Relaxed point defects in AgCuHgSnSe4 (I-4)

Each is one defect in a periodic cell, named by the atoms that it adds and removes. Nearby atoms may have rearranged, and its site needn't be the most stable one. Unless it was free, the lattice is the bulk crystal's, which may come from another functional.

Cu in place of one Sn atom (Ag6Cu7Hg6Se24Sn5, charge -3), relaxed in r2SCAN:
48
Lattice="2.9283 -8.7849 -6.1502 2.9283 8.7849 -6.1502 8.7849 -2.9283 6.1502" pbc="T T T"
Cu 5.882 -2.984 -9.276
Sn 8.787 -0.024 -9.224
Cu 5.852 2.919 -9.202
Se 4.465 -4.311 -7.774
Se 7.227 -1.536 -7.83
Se 4.44 1.542 -7.768
Hg 6.011 -6.059 -6.273
Ag 8.783 -2.985 -6.22
Ag 2.932 -2.925 -6.151
Hg 11.705 -0.03 -6.153
Ag 8.72 2.874 -6.092
Ag 2.971 3.002 -6.079
Hg 6.085 0.146 -6.027
Hg 5.631 5.758 -6.023
Se 4.327 -7.267 -4.49
Se 7.383 -4.456 -4.501
Se 13.256 -4.462 -4.495
Se 10.143 -1.458 -4.5
Se 4.333 -1.414 -4.524
Se 7.38 1.534 -4.333
Se 4.36 4.318 -4.346
Cu 8.8 -5.877 -3.096
Sn 5.826 -2.951 -3.078
Sn 11.75 -2.917 -3.08
Cu 8.786 0.045 -3.128
Cu 5.867 2.931 -3.086
Cu 3.012 0.05 -3.043
Sn 11.686 2.915 -3.03
Cu 8.703 5.807 -3.047
Se 4.491 1.423 -1.803
Se 7.229 4.433 -1.788
Se 10.192 -10.363 -1.686
Se 7.361 -7.222 -1.655
Se 10.205 -4.472 -1.679
Se 1.556 -1.374 -1.701
Se 7.378 -1.381 -1.693
Se 4.319 -4.468 -1.623
Se 10.189 1.359 -1.624
Ag 5.81 0.037 -0.059
Hg 8.65 3.128 -0.124
Hg 8.766 -2.899 0.011
Ag 0.021 -0.021 -0.004
Se 4.473 -1.499 1.638
Se 7.264 1.495 1.624
Se 10.32 -7.368 1.665
Se 7.229 -4.353 1.665
Se 10.339 -1.514 1.68
Sn 8.797 0.028 3.094

Cu in place of one Sn atom (Ag6Cu7Hg6Se24Sn5, charge -2, atomic moments summing to 0.8 μB), relaxed in r2SCAN:
48
Lattice="2.9283 -8.7849 -6.1502 2.9283 8.7849 -6.1502 8.7849 -2.9283 6.1502" pbc="T T T"
Cu 5.88 -2.997 -9.267
Sn 8.786 -0.023 -9.226
Cu 5.851 2.925 -9.202
Se 4.474 -4.329 -7.771
Se 7.229 -1.547 -7.818
Se 4.446 1.539 -7.771
Hg 6.008 -6.058 -6.235
Ag 8.791 -2.984 -6.227
Ag 2.942 -2.928 -6.154
Hg 11.713 -0.02 -6.159
Ag 8.723 2.878 -6.114
Ag 2.964 2.997 -6.112
Hg 6.062 0.138 -6.025
Hg 5.645 5.766 -6.04
Se 4.317 -7.275 -4.486
Se 13.266 -4.467 -4.491
Se 7.393 -4.45 -4.499
Se 4.334 -1.416 -4.526
Se 10.137 -1.45 -4.502
Se 4.359 4.303 -4.371
Se 7.366 1.56 -4.344
Cu 8.798 -5.876 -3.093
Sn 5.83 -2.948 -3.081
Sn 11.743 -2.924 -3.067
Cu 8.779 0.05 -3.119
Cu 5.862 2.95 -3.058
Cu 8.719 5.815 -3.06
Cu 3.015 0.041 -3.046
Sn 11.693 2.922 -3.043
Se 4.469 1.433 -1.799
Se 7.259 4.436 -1.782
Se 10.197 -10.356 -1.687
Se 7.356 -7.224 -1.654
Se 10.202 -4.481 -1.673
Se 1.552 -1.379 -1.695
Se 7.371 -1.376 -1.686
Se 4.322 -4.464 -1.629
Se 10.179 1.375 -1.628
Ag 5.799 0.04 -0.064
Hg 8.642 3.104 -0.087
Hg 8.78 -2.901 0.017
Ag 0.019 -0.017 -0.012
Se 4.464 -1.506 1.637
Se 7.252 1.486 1.629
Se 10.323 -7.367 1.664
Se 7.228 -4.355 1.66
Se 10.35 -1.512 1.676
Sn 8.801 0.02 3.087

Hg in place of one Se atom (Ag6Cu6Hg7Se23Sn6, charge +2), relaxed in r2SCAN:
48
Lattice="2.9283 -8.7849 -6.1502 2.9283 8.7849 -6.1502 8.7849 -2.9283 6.1502" pbc="T T T"
Cu 5.948 -2.889 -9.212
Sn 8.832 -0.071 -9.188
Cu 5.51 3.235 -8.971
Se 4.33 -4.157 -7.88
Se 4.488 1.485 -7.776
Se 7.406 -1.673 -7.743
Hg 6.053 -5.5 -6.497
Hg 5.992 -0.103 -6.139
Hg 11.644 -0.059 -6.073
Hg 5.792 5.934 -6.095
Ag 8.787 -3.21 -5.99
Se 13.338 -4.394 -4.475
Se 10.101 -1.475 -4.49
Se 4.282 -1.37 -4.523
Se 7.449 1.442 -4.535
Se 4.286 4.425 -4.515
Hg 3.937 -7.199 -4.397
Se 7.264 -4.598 -4.379
Cu 8.87 -5.921 -3.059
Sn 5.77 -2.896 -3.079
Sn 11.711 -2.918 -3.074
Cu 8.772 0.024 -3.101
Cu 2.928 0.071 -3.114
Sn 5.896 2.944 -3.133
Se 10.139 -10.227 -1.749
Se 7.416 -7.271 -1.684
Se 10.163 -4.442 -1.689
Se 7.347 -1.371 -1.718
Se 1.524 -1.308 -1.685
Se 4.357 1.405 -1.697
Se 10.202 1.381 -1.698
Se 7.381 4.519 -1.689
Se 4.29 -4.449 -1.619
Ag 11.431 5.757 -0.226
Ag 5.878 -5.894 -0.11
Ag 5.885 0.027 -0.071
Ag 11.734 0.024 -0.075
Ag 11.646 -5.752 0.012
Hg 8.759 -2.868 -0.014
Hg 8.85 2.974 -0.039
Se 10.276 -7.298 1.617
Se 7.182 -4.328 1.595
Se 4.528 -1.472 1.602
Se 10.352 -1.472 1.603
Se 7.252 1.551 1.567
Cu 5.849 -2.917 3.002
Sn 8.793 0.045 2.98
Sn 8.735 -5.78 3.076

Hg in place of one Se atom (Ag6Cu6Hg7Se23Sn6, charge -2), relaxed in r2SCAN:
48
Lattice="2.9283 -8.7849 -6.1502 2.9283 8.7849 -6.1502 8.7849 -2.9283 6.1502" pbc="T T T"
Cu 5.958 -2.925 -9.19
Sn 8.538 0.165 -9.24
Cu 5.596 3.285 -8.983
Se 4.349 -4.239 -7.954
Se 4.584 1.486 -7.858
Se 7.386 -1.702 -7.676
Hg 5.998 -5.494 -6.384
Ag 3.029 2.885 -6.233
Ag 2.99 -2.927 -6.138
Hg 5.905 -0.223 -6.119
Hg 11.69 -0.121 -6.089
Ag 8.834 2.903 -6.102
Ag 8.813 -3.162 -6.005
Hg 3.841 -6.794 -4.927
Se 10.046 -7.119 -4.549
Se 13.353 -4.42 -4.472
Se 4.076 -1.198 -4.523
Se 7.426 1.372 -4.484
Se 4.338 4.403 -4.495
Se 7.562 -4.819 -4.425
Se 10.138 -1.493 -4.421
Sn 5.838 -2.95 -3.378
Sn 5.881 2.879 -3.073
Sn 11.746 -2.96 -3.039
Cu 8.752 -0.038 -3.005
Cu 2.881 0.027 -2.874
Cu 8.839 -6.031 -2.833
Se 10.174 -10.236 -1.76
Se 10.218 -4.502 -1.652
Se 7.31 -1.422 -1.663
Se 10.232 1.372 -1.65
Se 7.409 4.49 -1.723
Se 4.416 -4.492 -1.639
Se 4.365 1.369 -1.606
Se 7.387 -7.336 -1.523
Se 1.567 -1.436 -1.539
Ag 11.443 5.711 -0.254
Hg 8.837 -2.817 -0.049
Ag 5.89 -0.043 0.037
Hg 8.774 2.934 -0.003
Hg 3.166 -2.973 0.132
Se 7.26 -4.286 1.645
Se 10.577 -1.671 1.573
Se 10.252 -7.266 1.656
Se 4.457 -1.407 1.752
Sn 8.814 -0.029 2.753
Cu 5.857 -2.883 3.029
Sn 8.754 -5.766 3.119

Hg in place of one Se atom (Ag6Cu6Hg7Se23Sn6, charge -4), relaxed in r2SCAN:
48
Lattice="2.9283 -8.7849 -6.1502 2.9283 8.7849 -6.1502 8.7849 -2.9283 6.1502" pbc="T T T"
Sn 8.513 0.163 -9.272
Cu 5.903 -3.027 -8.968
Cu 5.555 3.278 -8.971
Se 4.537 1.434 -7.94
Se 4.264 -4.292 -7.834
Se 7.384 -1.699 -7.682
Hg 6.045 -5.577 -6.4
Ag 3.12 2.88 -6.277
Hg 5.928 -0.099 -6.191
Ag 2.919 -2.883 -6.054
Hg 11.513 -0.132 -6.109
Ag 8.778 2.885 -6.104
Ag 8.847 -3.121 -6.013
Hg 3.786 -6.795 -4.938
Se 10.018 -6.999 -4.574
Se 13.657 -4.644 -4.54
Se 4.183 -1.214 -4.519
Se 7.579 1.202 -4.489
Se 4.146 4.602 -4.545
Se 7.561 -4.774 -4.431
Se 9.845 -1.247 -4.436
Sn 11.742 -2.954 -3.469
Sn 5.884 2.918 -3.39
Sn 5.843 -2.959 -3.313
Cu 2.967 0.088 -2.954
Sn 11.628 3.008 -3.041
Cu 8.875 -5.916 -2.792
Cu 8.672 -0.024 -2.762
Se 10.097 -10.213 -1.755
Se 10.322 -4.432 -1.69
Se 1.556 -1.357 -1.68
Se 4.437 1.43 -1.688
Se 7.352 4.455 -1.747
Se 7.362 -7.271 -1.604
Se 4.35 -4.45 -1.609
Se 10.209 1.388 -1.593
Se 7.251 -1.472 -1.535
Ag 11.396 5.707 -0.301
Hg 8.945 -2.9 -0.053
Hg 8.83 3.106 0.015
Hg 2.995 -2.87 0.103
Ag 5.856 0.06 0.065
Se 7.23 -4.272 1.628
Se 10.592 -1.608 1.564
Se 10.18 -7.29 1.659
Se 4.439 -1.398 1.722
Sn 8.752 0.011 2.732
Cu 5.798 -2.909 3.03

Hg in place of one Se atom (Ag6Cu6Hg7Se23Sn6, charge +1, atomic moments summing to 0.7 μB), relaxed in r2SCAN:
48
Lattice="2.9283 -8.7849 -6.1502 2.9283 8.7849 -6.1502 8.7849 -2.9283 6.1502" pbc="T T T"
Cu 5.955 -2.897 -9.221
Sn 8.692 0.04 -9.243
Cu 5.537 3.237 -8.983
Se 4.334 -4.158 -7.917
Se 4.522 1.486 -7.786
Se 7.396 -1.697 -7.733
Hg 5.938 -5.575 -6.426
Ag 2.966 2.93 -6.228
Hg 6.003 -0.147 -6.145
Hg 11.632 -0.03 -6.092
Ag 8.794 -3.164 -5.996
Hg 3.942 -6.958 -4.71
Se 13.35 -4.387 -4.476
Se 10.123 -1.468 -4.477
Se 4.285 -1.388 -4.508
Se 7.427 1.436 -4.522
Se 4.297 4.42 -4.523
Se 7.291 -4.586 -4.395
Sn 5.789 -2.915 -3.073
Sn 11.733 -2.912 -3.069
Cu 8.777 0.028 -3.096
Cu 2.934 0.069 -3.107
Sn 5.879 2.94 -3.112
Cu 8.86 -5.92 -3.049
Se 10.119 -10.253 -1.752
Se 7.425 -7.277 -1.672
Se 10.177 -4.441 -1.692
Se 7.349 -1.365 -1.709
Se 1.55 -1.336 -1.677
Se 4.345 1.402 -1.675
Se 10.211 1.382 -1.689
Se 7.379 4.492 -1.671
Se 4.313 -4.464 -1.61
Ag 11.457 5.732 -0.252
Ag 5.898 -5.914 -0.085
Ag 11.661 -5.776 0.005
Hg 8.756 -2.881 -0.009
Ag 5.855 -0.002 -0.041
Hg 8.856 2.965 -0.013
Hg 2.938 -2.834 0.094
Se 10.264 -7.287 1.628
Se 7.188 -4.334 1.61
Se 10.349 -1.476 1.609
Se 7.246 1.539 1.573
Se 4.509 -1.455 1.668
Cu 5.826 -2.943 3.02
Sn 8.771 0.026 2.998
Sn 8.744 -5.778 3.083

Hg in place of one Ag atom (Ag5Cu6Hg7Se24Sn6, charge +1), relaxed in r2SCAN:
48
Lattice="2.9283 -8.7849 -6.1502 2.9283 8.7849 -6.1502 8.7849 -2.9283 6.1502" pbc="T T T"
Cu 5.871 -2.923 -9.234
Sn 8.786 -0.027 -9.2
Se 4.43 -4.268 -7.818
Se 7.253 -1.557 -7.804
Se 4.452 1.56 -7.814
Hg 5.923 -5.79 -6.221
Ag 8.771 2.92 -6.161
Ag 8.756 -2.945 -6.147
Hg 5.845 0.011 -6.127
Hg 11.659 0.058 -6.1
Hg 5.915 5.796 -6.09
Se 4.345 -7.232 -4.497
Se 13.222 -4.473 -4.497
Se 7.402 -4.443 -4.475
Se 4.289 -1.429 -4.498
Se 10.141 -1.437 -4.506
Se 7.417 1.416 -4.487
Se 4.289 4.42 -4.498
Cu 8.793 -5.858 -3.079
Cu 2.918 -5.848 -3.076
Sn 5.849 -2.917 -3.075
Sn 11.7 -2.898 -3.058
Cu 2.931 0.001 -3.072
Cu 8.786 -0.011 -3.078
Sn 5.86 2.925 -3.082
Sn 11.674 2.925 -3.083
Cu 8.791 5.834 -3.084
Se 10.166 -10.302 -1.672
Se 7.364 -7.222 -1.675
Se 4.341 -4.488 -1.672
Se 10.198 -4.481 -1.676
Se 1.544 -1.408 -1.656
Se 7.362 -1.368 -1.663
Se 10.206 1.347 -1.666
Se 4.353 1.365 -1.669
Se 7.355 4.498 -1.663
Hg 8.733 2.881 -0.064
Hg 11.709 -11.704 0.003
Ag 11.693 -5.844 -0.006
Hg 8.777 -2.92 -0.018
Ag 5.86 0.008 -0.005
Ag 11.713 -0.021 -0.002
Se 7.224 -4.351 1.636
Se 10.337 -7.346 1.668
Se 4.502 -1.5 1.67
Se 10.341 -1.526 1.656
Se 7.234 1.497 1.66
Sn 8.821 0.012 3.056

Hg in place of one Sn atom (Ag6Cu6Hg7Se24Sn5, charge -2), loosely relaxed in r2SCAN:
48
Lattice="2.9283 -8.7849 -6.1502 2.9283 8.7849 -6.1502 8.7849 -2.9283 6.1502" pbc="T T T"
Cu 5.862 -2.938 -9.232
Sn 8.791 -0.024 -9.217
Cu 5.848 2.926 -9.204
Se 4.467 -4.288 -7.771
Se 7.259 -1.562 -7.82
Se 4.446 1.533 -7.785
Hg 5.933 -5.991 -6.213
Hg 11.711 -0.012 -6.159
Ag 8.781 2.907 -6.174
Ag 8.761 -2.929 -6.136
Hg 5.989 0.075 -6.084
Hg 5.724 5.803 -6.069
Se 4.308 -7.28 -4.464
Se 7.371 -4.445 -4.495
Se 13.281 -4.44 -4.475
Se 4.307 -1.417 -4.521
Se 10.186 -1.443 -4.486
Se 7.52 1.386 -4.503
Se 4.19 4.439 -4.525
Cu 8.811 -5.848 -3.107
Sn 5.82 -2.934 -3.082
Sn 11.747 -2.93 -3.077
Cu 2.919 -0.014 -3.073
Cu 8.804 -0.035 -3.098
Hg 5.867 2.948 -3.056
Sn 11.669 2.906 -3.05
Se 10.237 -10.316 -1.683
Se 7.398 -7.229 -1.691
Se 10.204 -4.471 -1.673
Se 1.494 -1.392 -1.692
Se 7.362 -1.385 -1.679
Se 10.151 1.36 -1.657
Se 4.321 -4.462 -1.641
Se 4.32 1.26 -1.643
Se 7.402 4.605 -1.624
Hg 8.727 3.058 -0.06
Ag 11.697 -5.859 0.003
Hg 8.769 -2.906 0.003
Ag 0.013 -0.001 0.002
Ag 5.851 -0.009 0.014
Ag 11.688 -0.002 -0.025
Se 7.228 -4.357 1.644
Se 7.269 1.508 1.63
Se 10.319 -7.367 1.672
Se 4.474 -1.528 1.663
Se 10.334 -1.512 1.668
Cu 5.881 -2.924 3.079
Sn 8.822 0.047 3.085

Hg in place of one Sn atom (Ag6Cu6Hg7Se24Sn5, charge -1, atomic moments summing to 0.8 μB), loosely relaxed in r2SCAN:
48
Lattice="2.9283 -8.7849 -6.1502 2.9283 8.7849 -6.1502 8.7849 -2.9283 6.1502" pbc="T T T"
Cu 5.86 -2.941 -9.235
Sn 8.791 -0.022 -9.225
Cu 5.847 2.93 -9.2
Se 4.476 -4.301 -7.769
Se 7.254 -1.571 -7.815
Se 4.457 1.531 -7.775
Hg 5.94 -5.995 -6.186
Ag 8.766 -2.932 -6.156
Hg 5.989 0.067 -6.064
Hg 5.714 5.819 -6.08
Se 4.297 -7.284 -4.46
Se 7.378 -4.438 -4.496
Se 13.283 -4.438 -4.475
Se 4.307 -1.423 -4.526
Se 10.18 -1.448 -4.495
Se 7.523 1.402 -4.5
Se 4.184 4.434 -4.529
Cu 8.809 -5.843 -3.105
Sn 5.82 -2.935 -3.079
Sn 11.74 -2.936 -3.051
Cu 2.928 -0.015 -3.077
Cu 8.807 -0.035 -3.102
Sn 11.672 2.912 -3.062
Hg 5.859 2.956 -3.024
Se 10.24 -10.312 -1.681
Se 7.395 -7.234 -1.693
Se 10.196 -4.48 -1.663
Se 1.49 -1.39 -1.696
Se 7.365 -1.387 -1.677
Se 10.138 1.367 -1.655
Se 4.316 -4.46 -1.636
Se 4.316 1.262 -1.645
Se 7.421 4.612 -1.629
Ag 11.691 0.008 -0.051
Hg 8.793 -8.786 -0.014
Ag 5.852 -5.884 -0.048
Ag 11.704 -5.864 -0.002
Hg 8.777 -2.909 0.023
Ag 0.015 0.002 -0.006
Ag 5.857 -0.01 0.007
Hg 8.709 3.047 -0.034
Se 7.214 -4.363 1.641
Se 7.261 1.503 1.633
Se 10.32 -7.371 1.673
Se 4.464 -1.53 1.654
Se 10.348 -1.507 1.659
Cu 5.889 -2.909 3.066
Sn 8.827 0.04 3.079

Sn in place of one Se atom (Ag6Cu6Hg6Se23Sn7, charge -1, atomic moments summing to 0.6 μB), loosely relaxed in r2SCAN:
48
Lattice="2.9283 -8.7849 -6.1502 2.9283 8.7849 -6.1502 8.7849 -2.9283 6.1502" pbc="T T T"
Cu 5.957 -2.89 -9.215
Cu 5.575 3.092 -9.019
Se 4.553 -4.307 -7.875
Se 7.398 -1.617 -7.773
Se 4.388 1.533 -7.653
Ag 3.029 -2.969 -6.248
Hg 5.968 -0.13 -6.16
Ag 8.853 -3.002 -6.1
Ag 2.902 3.021 -6.065
Hg 5.683 -6.164 -6.001
Sn 3.748 -7.268 -4.565
Se 7.401 -4.464 -4.507
Se 13.239 -4.496 -4.457
Se 4.317 -1.445 -4.504
Se 10.207 -1.418 -4.487
Se 7.462 1.413 -4.528
Se 4.397 4.48 -4.515
Sn 5.768 -8.66 -3.149
Cu 8.782 -5.825 -3.07
Sn 5.893 -2.952 -3.105
Cu 2.984 0.037 -3.093
Cu 8.812 0.005 -3.089
Sn 5.915 2.929 -3.107
Cu 8.774 5.862 -3.078
Sn 11.738 -2.914 -3.045
Se 10.177 -10.283 -1.719
Se 7.425 -7.245 -1.657
Se 4.349 -4.495 -1.677
Se 10.225 -4.479 -1.658
Se 1.575 -1.37 -1.683
Se 7.369 -1.35 -1.68
Se 4.382 1.441 -1.716
Se 10.247 1.383 -1.697
Se 7.423 4.466 -1.663
Ag 11.486 5.608 -0.214
Hg 8.816 -8.736 0.023
Ag 5.907 -5.881 -0.041
Hg 8.792 -2.897 -0.028
Hg 3.075 -2.847 0.037
Ag 5.813 0.026 -0.049
Hg 8.764 2.836 -0.004
Se 7.203 -4.3 1.617
Se 10.328 -7.254 1.661
Se 10.334 -1.503 1.66
Se 4.523 -1.44 1.715
Se 7.207 1.496 1.663
Sn 8.767 -5.767 3.051
Sn 8.831 0.056 3.087

Sn in place of one Ag atom (Ag5Cu6Hg6Se24Sn7, charge +3), relaxed in r2SCAN:
48
Lattice="2.9283 -8.7849 -6.1502 2.9283 8.7849 -6.1502 8.7849 -2.9283 6.1502" pbc="T T T"
Cu 5.884 -2.872 -9.29
Sn 8.796 -0.095 -9.156
Se 4.403 -4.163 -7.873
Se 7.214 -1.558 -7.78
Se 4.48 1.547 -7.827
Hg 6.041 -5.594 -6.405
Sn 2.939 -8.77 -6.147
Ag 8.674 -3.009 -6.149
Hg 5.807 0.011 -6.062
Ag 2.978 2.872 -6.135
Hg 11.487 0.195 -5.951
Hg 6.113 5.658 -5.949
Se 4.383 -7.239 -4.592
Se 13.216 -4.463 -4.602
Se 10.069 -1.484 -4.526
Se 4.237 -1.424 -4.451
Se 7.43 1.421 -4.502
Se 4.301 4.41 -4.498
Se 7.356 -4.477 -4.44
Cu 2.906 -5.904 -3.149
Cu 8.808 -5.844 -3.082
Sn 5.828 -2.9 -3.059
Cu 8.749 -0.033 -3.096
Sn 5.873 2.911 -3.095
Sn 11.622 2.918 -3.081
Sn 11.674 -2.841 -3.045
Cu 2.914 0.027 -3.026
Cu 8.837 5.824 -3.016
Se 7.368 -7.214 -1.709
Se 4.308 -4.522 -1.721
Se 10.206 -4.471 -1.702
Se 7.347 -1.367 -1.65
Se 10.242 1.255 -1.686
Se 4.378 1.366 -1.654
Se 10.192 -10.275 -1.58
Se 1.556 -1.407 -1.555
Se 7.333 4.494 -1.649
Hg 8.645 2.725 -0.215
Ag 5.838 -5.856 -0.04
Ag 11.671 -5.8 -0.002
Hg 8.759 -2.925 -0.028
Ag 5.894 0.038 0.014
Se 7.206 -4.346 1.642
Se 10.359 -1.555 1.64
Se 10.338 -7.3 1.682
Se 4.588 -1.484 1.723
Se 7.259 1.506 1.69
Sn 8.897 0.022 3.015

Sn in place of one Ag atom (Ag5Cu6Hg6Se24Sn7, charge +1), loosely relaxed in r2SCAN:
48
Lattice="2.9283 -8.7849 -6.1502 2.9283 8.7849 -6.1502 8.7849 -2.9283 6.1502" pbc="T T T"
Cu 5.881 -2.949 -9.182
Sn 8.814 -0.044 -9.191
Cu 5.841 2.903 -9.235
Se 4.429 -4.279 -7.772
Se 7.281 -1.564 -7.796
Se 4.449 1.561 -7.792
Hg 5.941 -5.81 -6.229
Ag 8.781 2.898 -6.167
Ag 8.743 -2.978 -6.135
Hg 5.861 0.001 -6.14
Hg 11.591 0.022 -6.064
Hg 5.918 5.761 -6.109
Se 4.387 -7.25 -4.467
Se 7.396 -4.462 -4.461
Se 10.1 -1.462 -4.465
Se 4.318 -1.427 -4.527
Se 7.41 1.434 -4.49
Se 4.28 4.442 -4.494
Se 13.083 -4.53 -4.288
Cu 2.993 0.102 -3.162
Cu 8.792 -5.864 -3.07
Sn 5.848 -2.922 -3.072
Cu 8.789 0.033 -3.07
Sn 5.884 2.966 -3.089
Sn 11.614 -2.905 -2.94
Se 1.725 -1.486 -1.846
Se 10.166 -10.191 -1.731
Se 7.383 -7.239 -1.669
Se 4.358 -4.518 -1.684
Se 7.361 -1.355 -1.678
Se 4.384 1.384 -1.69
Se 10.221 1.39 -1.663
Se 7.379 4.554 -1.681
Se 10.11 -4.501 -1.584
Hg 8.736 2.938 -0.073
Ag 11.679 -5.845 0.018
Hg 8.699 -2.901 0.028
Ag 5.874 0.006 -0.015
Ag 11.712 0 -0.012
Sn 11.694 5.717 -0.035
Se 10.339 -7.418 1.635
Se 4.491 -1.496 1.628
Se 10.316 -1.482 1.629
Se 7.216 1.546 1.619
Se 7.205 -4.374 1.662
Sn 8.795 -5.881 3.021
Cu 5.886 -2.89 3.048
Sn 8.82 0.088 3.014

Sn in place of one Ag atom (Ag5Cu6Hg6Se24Sn7, charge +2, atomic moments summing to 0.7 μB), relaxed in r2SCAN:
48
Lattice="2.9283 -8.7849 -6.1502 2.9283 8.7849 -6.1502 8.7849 -2.9283 6.1502" pbc="T T T"
Cu 5.86 2.874 -9.271
Cu 5.87 -2.886 -9.25
Sn 8.809 -0.057 -9.173
Se 4.406 -4.207 -7.83
Se 7.247 -1.549 -7.795
Se 4.461 1.552 -7.82
Hg 5.998 -5.675 -6.334
Ag 8.701 -3 -6.167
Ag 8.769 2.921 -6.167
Sn 2.929 8.758 -6.153
Hg 5.831 0.011 -6.11
Ag 2.957 2.892 -6.143
Hg 11.522 0.117 -6.001
Hg 6.021 5.713 -6.025
Se 4.42 -7.221 -4.521
Se 7.384 -4.463 -4.452
Se 13.139 -4.499 -4.463
Se 10.084 -1.492 -4.508
Se 4.281 -1.422 -4.485
Se 7.427 1.413 -4.493
Se 4.285 4.43 -4.493
Cu 8.8 -5.853 -3.074
Sn 5.843 -2.912 -3.066
Cu 2.932 0.031 -3.075
Cu 8.781 -0.024 -3.087
Sn 5.878 2.931 -3.101
Sn 11.682 2.901 -3.103
Sn 11.647 -2.886 -3.001
Se 10.163 -10.215 -1.658
Se 7.373 -7.216 -1.684
Se 4.336 -4.515 -1.698
Se 1.623 -1.456 -1.68
Se 7.353 -1.362 -1.659
Se 10.238 1.309 -1.68
Se 4.374 1.372 -1.675
Se 7.358 4.515 -1.671
Se 10.158 -4.486 -1.641
Hg 8.692 2.81 -0.159
Ag 11.669 -5.818 0.022
Hg 8.73 -2.913 0.009
Ag 5.878 0.024 -0.002
Se 10.34 -1.519 1.646
Se 10.346 -7.373 1.66
Se 7.211 -4.363 1.66
Se 4.54 -1.488 1.68
Se 7.234 1.528 1.653
Sn 8.847 0.054 3.015
Cu 5.906 -2.92 3.102

Sn in place of one Cu atom (Ag6Cu5Hg6Se24Sn7, charge +3), loosely relaxed in r2SCAN:
48
Lattice="2.9283 -8.7849 -6.1502 2.9283 8.7849 -6.1502 8.7849 -2.9283 6.1502" pbc="T T T"
Cu 5.795 -2.954 -9.25
Sn 8.838 -0.036 -9.125
Se 4.364 -4.248 -7.811
Se 7.247 -1.612 -7.844
Se 4.423 1.396 -7.721
Hg 6.029 -5.634 -6.364
Hg 11.569 -0.291 -6.319
Ag 8.75 -2.964 -6.137
Hg 6.125 -0.166 -5.974
Hg 5.559 6.072 -5.887
Se 4.401 -7.298 -4.592
Se 7.438 -4.503 -4.45
Se 13.273 -4.452 -4.539
Se 4.297 -1.422 -4.505
Se 10.104 -1.42 -4.472
Se 7.46 1.484 -4.47
Se 4.221 4.361 -4.464
Sn 11.652 -3.017 -3.175
Sn 2.925 -5.838 -3.057
Sn 5.927 -2.884 -3.143
Cu 2.976 0.058 -3.111
Cu 8.852 -5.911 -3.047
Cu 8.77 0.043 -3.047
Sn 5.865 2.942 -3.047
Sn 11.625 3.003 -2.983
Se 10.194 -4.482 -1.65
Se 7.372 -1.359 -1.663
Se 1.571 -1.342 -1.707
Se 4.376 1.349 -1.655
Se 7.367 4.514 -1.666
Se 7.395 -7.209 -1.622
Se 10.188 1.368 -1.633
Se 4.353 -4.325 -1.539
Ag 5.877 -5.844 -0.018
Ag 11.687 -5.828 0.03
Hg 8.812 -2.88 -0.005
Ag 5.874 -0.015 0.004
Ag 11.689 -0.013 -0.043
Hg 8.722 2.937 -0.015
Ag 11.714 5.804 -0.042
Se 10.184 -7.353 1.572
Se 7.247 -4.333 1.62
Se 10.361 -1.507 1.648
Se 7.233 1.485 1.639
Se 4.498 -1.49 1.678
Cu 5.871 -2.954 3.041
Sn 8.801 0.006 3.038
Se 7.329 -1.61 4.429

Sn in place of one Cu atom (Ag6Cu5Hg6Se24Sn7, charge +1), relaxed in r2SCAN:
48
Lattice="2.9283 -8.7849 -6.1502 2.9283 8.7849 -6.1502 8.7849 -2.9283 6.1502" pbc="T T T"
Sn 5.783 2.839 -9.385
Cu 5.83 -2.948 -9.238
Sn 8.92 -0.143 -9.225
Se 4.406 -4.276 -7.816
Se 7.283 -1.6 -7.849
Se 4.218 1.303 -7.536
Hg 6.012 -5.702 -6.302
Ag 2.984 -2.847 -6.174
Hg 11.615 -0.065 -6.219
Ag 8.777 -2.918 -6.127
Ag 14.612 -2.945 -6.141
Hg 6.044 -0.107 -6.065
Hg 5.722 5.974 -6.085
Se 4.685 -7.525 -4.74
Se 7.429 -4.441 -4.466
Se 13.26 -4.435 -4.479
Se 4.332 -1.424 -4.47
Se 10.157 -1.419 -4.47
Se 7.469 1.432 -4.484
Se 4.307 4.431 -4.469
Cu 8.787 -5.9 -3.1
Sn 11.623 -3.022 -3.073
Sn 5.922 -2.88 -3.072
Cu 2.958 0.038 -3.099
Cu 8.804 0.007 -3.059
Sn 5.894 2.926 -3.079
Sn 11.569 3.088 -3.045
Cu 8.751 5.826 -2.998
Se 7.349 -7.241 -1.703
Se 10.127 -4.533 -1.66
Se 1.514 -1.326 -1.697
Se 4.397 1.363 -1.69
Se 10.187 1.403 -1.669
Se 10.186 -10.371 -1.629
Se 7.412 -1.346 -1.648
Se 7.357 4.469 -1.611
Se 4.44 -4.338 -1.537
Ag 5.903 -5.904 -0.002
Hg 8.798 -2.917 0.024
Ag 5.851 -0.019 -0.01
Ag 11.641 0.113 0.05
Hg 8.758 2.907 0.041
Se 10.03 -7.05 1.452
Se 7.132 -4.253 1.634
Se 4.577 -1.607 1.636
Se 10.334 -1.497 1.676
Se 7.222 1.461 1.66
Sn 8.765 -0.028 3.101
